Relaxed structures: P-6c2 BaTiSi3O9(0001) on I4/mcm TlInSe2(110)

2 cells of BaTiSi3O9(0001) on 2 of TlInSe2(110), with [1-210] along [001]; the film is strained by +3.6% and −0.6% in the plane and −1.0% along its normal. The learned potential PET-MAD placed the film on the substrate, for up to three pairs of terminations. DFT then relaxed up to 6 Å on each side of the interface, with the rest of the substrate held and the rest of the film rigid, and the same atoms of each slab alone.

The interface (8 Ba, 16 In, 72 O, 32 Se, 24 Si, 8 Ti and 16 Tl atoms), relaxed in r2SCAN+rVV10:
176
Lattice="3.5396 5.8835 0 -9.7794 5.8835 0 0 0 56" pbc="T T F"
Tl -4.019 4.356 7.078
Tl -7.139 10.24 7.078
Se -5.558 7.347 7.59
Se 1.102 7.347 7.59
In -1.492 2.87 9.563
Se -5.62 3.466 9.602
Se 1.039 3.466 9.602
Se -2.399 5.348 9.586
In -6.529 5.948 9.559
In 0.131 5.948 9.559
In -4.612 8.753 9.563
Se -5.519 11.232 9.586
Se -5.569 7.348 11.56
Se 1.091 7.348 11.56
Tl 0.885 1.471 12.455
Tl -4.005 4.413 12.455
Tl 2.655 4.413 12.455
Tl -2.235 7.354 12.455
Se -7.335 4.413 13.327
Se -0.675 4.413 13.327
Se -0.747 0.449 15.309
Se -4.143 2.492 15.309
In -1.56 2.942 15.309
In -6.45 5.883 15.309
In 0.21 5.883 15.309
Se -3.867 6.333 15.309
Se -7.263 8.376 15.309
In -4.68 8.825 15.309
Se -7.335 4.413 17.29
Se -0.675 4.413 17.29
Tl 0.885 1.471 18.162
Tl -4.005 4.413 18.162
Tl 2.655 4.413 18.162
Tl -2.235 7.354 18.162
Se -2.445 1.471 19.033
Se -5.565 7.354 19.033
In -1.56 2.942 21.015
Se -5.637 3.391 21.015
Se 1.023 3.391 21.015
Se -9.033 5.434 21.015
Se -2.373 5.434 21.015
In -6.45 5.883 21.015
In 0.21 5.883 21.015
In -4.68 8.825 21.015
Se -2.445 1.471 22.997
Se -5.565 7.354 22.997
Tl 0.885 1.471 23.868
Tl -4.005 4.413 23.868
Tl 2.655 4.413 23.868
Tl -2.235 7.354 23.868
Se -7.278 4.507 24.949
Se -0.574 4.668 25.182
In -4.974 8.597 26.233
Se -4.052 6.18 26.387
Se -0.757 0.553 26.489
In -1.789 2.955 26.592
Se -7.464 8.181 26.717
Se -0.744 8.353 26.94
In -6.487 5.812 27.38
In 0.364 6.004 27.389
Se -4.825 10.159 28.515
Se -0.753 4.011 28.911
Tl -2.868 6.554 28.997
Tl 0.261 1.033 29.25
O -5.609 6.338 29.333
O 1.25 6.422 29.35
O -2.395 9.351 30.024
Si -3.943 9.6 30.527
O -3.442 4.124 30.682
Si -5.607 6.931 30.796
Si 0.841 6.909 30.802
O -0.683 7.497 30.825
Si -1.849 3.856 30.928
Si -4.708 3.155 31.025
O -4.472 8.127 31.003
O -7.059 7.651 31.132
O -6.515 10.328 31.206
O -1.704 2.277 31.292
Si -7.48 9.157 31.435
O -7.513 4.75 31.766
O 1.091 5.913 32.035
O 0.894 3.221 32.128
O -1.365 4.832 32.091
O -5.237 5.983 32.05
O -5.303 3.225 32.509
Ba 0.151 0.616 32.939
Ti -6.246 4.789 33.234
Ti 0.234 4.761 33.262
Ba -2.975 6.781 33.255
O -0.517 3.33 34.293
O 1.894 4.773 34.271
O -7.101 6.22 34.264
O -0.479 6.185 34.316
O -3.65 9.283 34.284
O -4.727 4.93 34.37
O -2.055 1.698 35.636
Si -1.381 3.225 35.638
Si -4.239 4.094 35.637
Si 2.42 4.094 35.637
O -2.607 4.306 35.636
Si -6.737 7.021 35.636
Si -0.077 7.021 35.636
O -5.175 7.582 35.636
O -7.678 8.371 35.636
O -1.018 8.371 35.636
Si -4.501 9.108 35.638
O -5.727 10.19 35.636
O -0.49 3.341 36.971
O -4.75 4.823 36.975
O 1.91 4.823 36.975
O -7.144 6.193 36.961
O -0.485 6.193 36.961
O -3.61 9.224 36.971
Ba 0.144 0.867 38.055
Ti -6.354 4.778 38.058
Ti 0.306 4.778 38.058
Ba -2.976 6.751 38.055
O 1.014 3.344 39.144
O -5.454 6.156 39.144
O 1.205 6.156 39.144
O -2.106 9.227 39.144
O -7.975 4.807 39.151
O -1.316 4.807 39.151
O -1.608 2.42 40.481
Si -4.76 3.229 40.479
Si 1.9 3.229 40.479
Si -1.852 4.061 40.478
O -3.487 4.26 40.478
Si -5.765 6.997 40.479
Si 0.894 6.997 40.479
O -7.296 7.576 40.479
O -0.636 7.576 40.479
O -4.728 8.303 40.481
Si -4.972 9.944 40.478
O -6.607 10.143 40.478
O 1.015 3.343 41.816
O -7.975 4.809 41.804
O -1.316 4.809 41.804
O -5.452 6.154 41.811
O 1.207 6.154 41.811
O -2.105 9.226 41.816
Ba 0.143 0.871 42.901
Ti -6.354 4.779 42.9
Ti 0.306 4.779 42.9
Ba -2.977 6.755 42.901
O -0.582 6.269 43.822
O -7.211 6.264 43.898
O -0.429 3.41 44.027
O -3.558 9.26 44.025
O -4.835 4.84 44.137
O 1.823 4.938 44.113
O -2.065 1.701 44.997
O -5.202 7.589 45.125
Si -0.034 6.962 45.171
Si -6.775 7.132 45.17
O -5.716 10.222 45.244
Si -1.393 3.17 45.281
O -2.605 4.29 45.331
O -7.682 8.473 45.303
Si -4.548 9.091 45.272
Si -4.227 4.033 45.389
Si 2.42 4.21 45.427
O -1.005 8.317 45.373
O -0.29 6.036 46.429
O -7.109 6.292 46.518
O -0.65 3.088 46.698
O -3.768 9.117 46.699
O -4.645 4.652 46.855
O 2.063 4.831 46.859
Ti -6.473 4.777 47.382
Ba -2.478 6.362 47.558
Ti 0.31 4.356 47.817
Ba 0.422 0.909 47.96
O 0.974 3.06 48.785
O -0.852 5.187 48.844
O -6.943 5.043 48.946

The strained slab of P-6c2 BaTiSi3O9(0001) alone (8 Ba, 72 O, 24 Si and 8 Ti atoms), relaxed in r2SCAN+rVV10:
112
Lattice="3.5396 5.8835 0 -9.7794 5.8835 0 0 0 33.6" pbc="T T F"
O -1.933 8.659 6.956
O -5.847 5.913 7.312
O 0.279 6.813 7.33
Si -0.63 8.091 7.748
O 2.228 4.966 7.854
O -3.09 3.44 7.988
Si 1.502 6.313 8.31
O -1.041 1.85 8.446
Si -5.597 6.992 8.37
O -4.028 7.632 8.418
O -6.56 8.334 8.393
Si -2.825 8.66 8.366
Si -1.673 3.304 8.677
Si -7.011 9.735 9.044
O -1.492 7.852 9.13
O -6.6 4.012 9.341
O -1.206 4.481 9.555
O 1.026 6.233 9.838
O 1.348 3.517 9.87
O -5.945 10.499 9.921
O -5.584 6.36 9.959
Ti 0.41 4.752 10.919
Ti -6.276 4.925 10.89
Ba 0.205 0.895 10.986
Ba -3.034 6.734 11.012
O -4.695 4.735 11.895
O -0.516 3.364 11.952
O -7.192 6.165 12.022
O -0.503 6.184 11.994
O -3.585 9.248 11.979
O 1.864 4.905 12.062
O -2.043 1.692 13.307
Si -1.369 3.219 13.308
Si -4.228 4.088 13.307
Si 2.432 4.088 13.307
O -2.595 4.301 13.306
Si -6.725 7.016 13.307
Si -0.065 7.016 13.307
O -5.163 7.576 13.307
O -7.666 8.366 13.306
O -1.006 8.366 13.306
Si -4.489 9.103 13.308
O -5.715 10.184 13.306
O -0.478 3.335 14.641
O -4.738 4.817 14.646
O 1.922 4.817 14.646
O -7.132 6.188 14.632
O -0.473 6.188 14.632
O -3.598 9.218 14.641
Ba 0.155 0.862 15.726
Ti -6.342 4.772 15.728
Ti 0.318 4.772 15.728
Ba -2.964 6.745 15.726
O 1.026 3.338 16.814
O -7.963 4.801 16.822
O -1.304 4.801 16.822
O -5.442 6.151 16.814
O 1.217 6.15 16.814
O -2.094 9.222 16.814
Si -4.748 3.224 18.15
Si 1.912 3.224 18.15
Si -1.84 4.055 18.148
O -3.475 4.254 18.148
Si -5.754 6.991 18.149
Si 0.906 6.991 18.149
O -7.284 7.57 18.15
O -0.624 7.57 18.15
Si -4.96 9.939 18.148
O -6.595 10.137 18.148
O -1.596 2.414 18.151
O -4.716 8.298 18.151
O 1.027 3.337 19.486
O -7.963 4.803 19.475
O -1.304 4.803 19.475
O -5.44 6.148 19.482
O 1.219 6.148 19.482
O -2.093 9.22 19.486
Ba 0.154 0.865 20.572
Ti -6.342 4.773 20.57
Ti 0.318 4.773 20.57
Ba -2.965 6.749 20.572
O -0.571 6.263 21.492
O -7.199 6.258 21.568
O -0.418 3.404 21.698
O -3.546 9.254 21.696
O -4.823 4.835 21.808
O 1.835 4.932 21.784
O -2.053 1.695 22.668
Si -0.022 6.956 22.842
Si -6.764 7.126 22.84
O -5.19 7.583 22.796
Si -4.537 9.086 22.942
O -5.704 10.216 22.915
Si -1.381 3.164 22.952
O -2.593 4.285 23.002
O -0.993 8.311 23.044
O -7.67 8.467 22.974
Si -4.215 4.027 23.06
Si 2.432 4.204 23.098
O -0.278 6.03 24.099
O -7.097 6.286 24.188
O -0.638 3.083 24.368
O -3.757 9.111 24.369
O -4.634 4.646 24.526
O 2.075 4.825 24.53
Ti -6.461 4.772 25.053
Ba -2.466 6.356 25.229
Ti 0.322 4.35 25.488
Ba 0.434 0.903 25.63
O 0.986 3.054 26.456
O -0.84 5.181 26.514
O -6.931 5.037 26.616

The interface (8 Ba, 16 In, 72 O, 32 Se, 24 Si, 8 Ti and 16 Tl atoms), relaxed in r2SCAN+rVV10:
176
Lattice="3.5396 5.8835 0 -9.7794 5.8835 0 0 0 56" pbc="T T F"
Tl -4.019 4.356 6.989
Tl -7.139 10.24 6.989
Se -5.558 7.347 7.5
Se 1.102 7.347 7.5
In -1.492 2.87 9.474
Se -5.62 3.466 9.512
Se 1.039 3.466 9.512
Se -2.399 5.348 9.496
In -6.529 5.948 9.469
In 0.131 5.948 9.469
In -4.612 8.753 9.474
Se -5.519 11.232 9.496
Se -5.569 7.348 11.47
Se 1.091 7.348 11.47
Tl 0.885 1.471 12.365
Tl -4.005 4.413 12.365
Tl 2.655 4.413 12.365
Tl -2.235 7.354 12.365
Se -7.335 4.413 13.237
Se -0.675 4.413 13.237
Se -0.747 0.449 15.219
Se -4.143 2.492 15.219
In -1.56 2.942 15.219
In -6.45 5.883 15.219
In 0.21 5.883 15.219
Se -3.867 6.333 15.219
Se -7.263 8.376 15.219
In -4.68 8.825 15.219
Se -7.335 4.413 17.2
Se -0.675 4.413 17.2
Tl 0.885 1.471 18.072
Tl -4.005 4.413 18.072
Tl 2.655 4.413 18.072
Tl -2.235 7.354 18.072
Se -2.445 1.471 18.944
Se -5.565 7.354 18.944
In -1.56 2.942 20.925
Se -5.637 3.391 20.925
Se 1.023 3.391 20.925
Se -9.033 5.434 20.925
Se -2.373 5.434 20.925
In -6.45 5.883 20.925
In 0.21 5.883 20.925
In -4.68 8.825 20.925
Se -2.445 1.471 22.907
Se -5.565 7.354 22.907
Tl 0.885 1.471 23.778
Tl -4.005 4.413 23.778
Tl 2.655 4.413 23.778
Tl -2.235 7.354 23.778
Se -0.741 4.281 24.718
Se -3.78 10.268 24.667
In 0.363 6.024 26.219
Se -0.618 0.486 26.542
Se -4.034 2.595 26.521
In -6.427 5.982 26.484
Se -7.287 8.427 26.537
In -4.731 8.879 26.66
Se -3.927 6.425 26.972
In -1.482 2.906 27.121
Se -0.382 4.862 28.455
Se -7.157 4.421 28.582
O -1.48 2.241 29.333
Tl -1.557 7.944 29.279
Tl 1.296 2.207 29.426
O -3.537 3.972 29.673
O -6.556 9.887 29.685
Ti -2.001 3.597 30.443
Ba 1.653 5.886 30.645
Ti -5.168 9.848 30.674
Ba -4.878 5.681 30.786
O -0.117 3.799 31.486
O -2.399 5.307 31.649
O -3.289 9.733 31.574
O -5.674 8.279 31.656
O -5.591 11.342 31.679
O -2.597 2.332 31.75
Si 0.342 3.244 32.908
Si -2.796 9.056 32.943
O -4.694 3.395 32.995
O 2 3.423 32.97
Si -2.122 6.092 33.009
O -3.089 7.444 32.993
Si -6.562 8.22 33.013
O 0.054 1.633 33.083
Si -3.478 2.302 33.084
Si -8.775 6.199 33.08
O -7.207 6.694 33.086
O -0.581 6.668 33.163
O -0.198 3.996 34.23
O -2.605 5.279 34.325
O -5.654 8.361 34.322
O -3.313 9.822 34.268
O -5.69 11.189 34.327
O -2.559 2.456 34.385
Ti -1.741 3.897 35.408
Ba -5.023 5.869 35.406
Ba 1.637 5.869 35.406
Ti -4.861 9.78 35.408
O -1.032 2.462 36.495
O -3.362 3.926 36.502
O -7.501 5.275 36.495
O -0.841 5.275 36.495
O -4.152 8.346 36.495
O -6.482 9.809 36.502
O 0.437 0.811 37.83
Si -0.146 2.348 37.83
Si -3.898 3.179 37.829
O -5.534 3.378 37.829
O 1.126 3.378 37.829
Si -7.812 6.115 37.83
Si -1.152 6.115 37.83
O -2.683 6.694 37.83
O -6.775 7.422 37.832
O -0.115 7.422 37.832
Si -3.266 8.231 37.83
Si -7.018 9.063 37.829
O -1.032 2.461 39.166
O -3.362 3.927 39.155
O -7.499 5.272 39.162
O -0.839 5.272 39.162
O -4.151 8.345 39.166
O -6.482 9.811 39.155
Ti -1.74 3.897 40.25
Ba -5.024 5.873 40.252
Ba 1.636 5.873 40.252
Ti -4.86 9.781 40.25
O -2.537 2.461 41.338
O -0.138 3.946 41.336
O -2.533 5.312 41.345
O -5.657 8.345 41.338
O -3.258 9.829 41.336
O -5.652 11.195 41.345
O 0.055 1.606 42.669
Si -3.427 2.343 42.671
Si 0.374 3.213 42.67
O -4.653 3.425 42.669
O 2.006 3.425 42.669
Si -8.783 6.14 42.67
Si -2.123 6.14 42.67
O -7.221 6.7 42.67
O -0.562 6.7 42.67
O -3.064 7.49 42.669
Si -6.547 8.227 42.671
Si -2.746 9.096 42.67
O -0.172 4.034 43.945
O -2.628 5.255 43.921
O -5.657 8.329 43.992
O -3.235 9.834 44.018
O -5.649 11.19 43.995
O -2.553 2.461 44.054
Ti -1.684 3.95 44.967
Ba -5.221 5.916 45.087
Ti -4.811 9.749 45.114
Ba 2.087 6.069 45.51
O -3.985 8.087 46.046
O -1.333 5.477 46.061
O -0.647 2.909 46.205
O -6.41 9.665 46.214
O -7.872 5.176 46.318
O -3.577 3.594 46.516
O -6.889 7.194 47.144
Si -0.879 8.529 47.395
Si -6.568 8.728 47.511
Si 0.153 2.988 47.621
Si -1.463 5.701 47.631
Si -3.684 7.961 47.622
Si -8.069 6.149 47.694
O 0.31 1.314 47.758
O -0.43 7.051 47.855
O -2.33 8.928 47.918
O 1.699 3.473 48.001
O -2.962 6.427 47.967
O -0.791 4.326 48.317
O -5.089 8.471 48.313
O -7.919 5.367 49.008

The strained slab of P-6c2 BaTiSi3O9(0001) alone (8 Ba, 72 O, 24 Si and 8 Ti atoms), relaxed in r2SCAN+rVV10:
112
Lattice="3.5396 5.8835 0 -9.7794 5.8835 0 0 0 33.6" pbc="T T F"
O -5.357 9.974 6.967
O -2.906 4.275 7.077
O -1.062 2.177 7.177
Ba 1.876 5.898 7.971
Ti -1.749 3.47 8.121
Ba -4.556 5.479 8.29
Ti -4.962 9.758 8.555
O -0.007 3.957 9.104
O -3.137 9.667 9.107
O -2.708 2.202 9.248
O -5.799 8.213 9.248
O -5.642 11.28 9.396
O -2.379 5.173 9.486
Si 0.37 3.316 10.519
O 0.037 1.698 10.63
O -4.646 3.402 10.635
O -3.06 7.448 10.589
Si -2.727 9.043 10.568
Si -3.447 2.271 10.666
O 2.016 3.438 10.674
Si -8.841 6.232 10.748
Si -6.597 8.188 10.663
Si -2.109 6.08 10.753
O -7.266 6.69 10.794
O -0.589 6.685 10.929
O -0.218 4.036 11.841
O -3.345 9.845 11.818
O -2.482 2.501 11.92
O -5.625 8.363 11.924
O -5.729 11.249 12.026
O -2.633 5.364 12.101
Ti -1.751 3.892 13.038
Ba -5.033 5.865 13.036
Ba 1.626 5.865 13.036
Ti -4.871 9.775 13.038
O -1.043 2.458 14.124
O -3.373 3.921 14.132
O -7.511 5.27 14.124
O -0.852 5.27 14.124
O -4.163 8.341 14.124
O -6.493 9.805 14.132
O 0.427 0.806 15.46
Si -0.157 2.343 15.46
Si -3.909 3.175 15.458
O -5.545 3.374 15.458
O 1.115 3.374 15.458
Si -7.822 6.111 15.459
Si -1.163 6.11 15.459
O -2.693 6.689 15.46
O -6.785 7.417 15.461
O -0.126 7.417 15.461
Si -3.277 8.227 15.46
Si -7.029 9.058 15.458
O -1.042 2.457 16.796
O -3.373 3.923 16.785
O -7.509 5.268 16.792
O -0.85 5.268 16.792
O -4.162 8.34 16.796
O -6.493 9.806 16.785
Ti -1.751 3.893 17.88
Ba -5.034 5.869 17.882
Ba 1.625 5.869 17.882
Ti -4.871 9.776 17.88
O -2.548 2.457 18.967
O -0.149 3.941 18.965
O -2.543 5.307 18.975
O -5.668 8.34 18.967
O -3.269 9.824 18.965
O -5.663 11.191 18.975
O 0.044 1.601 20.299
Si -3.438 2.339 20.301
Si 0.363 3.208 20.3
O -4.664 3.42 20.299
O 1.996 3.42 20.299
Si -8.794 6.135 20.299
Si -2.134 6.135 20.299
O -7.232 6.695 20.3
O -0.573 6.695 20.3
O -3.075 7.485 20.299
Si -6.558 8.222 20.301
Si -2.757 9.091 20.3
O -0.183 4.029 21.575
O -2.639 5.25 21.551
O -5.668 8.324 21.621
O -3.245 9.829 21.648
O -5.659 11.185 21.625
O -2.564 2.456 21.683
Ti -1.695 3.946 22.596
Ba -5.232 5.911 22.716
Ti -4.822 9.745 22.743
Ba 2.077 6.064 23.14
O -1.343 5.473 23.691
O -3.996 8.082 23.676
O -0.658 2.904 23.835
O -6.421 9.66 23.844
O -7.883 5.171 23.948
O -3.588 3.589 24.146
O -6.9 7.189 24.774
Si -0.89 8.524 25.025
Si -6.579 8.723 25.141
Si 0.142 2.984 25.251
Si -1.474 5.696 25.261
Si -8.079 6.144 25.323
Si -3.694 7.957 25.251
O 0.299 1.309 25.387
O -0.441 7.046 25.484
O -2.341 8.924 25.547
O 1.688 3.468 25.631
O -2.973 6.423 25.597
O -0.802 4.322 25.947
O -5.1 8.466 25.943
O -7.93 5.363 26.637
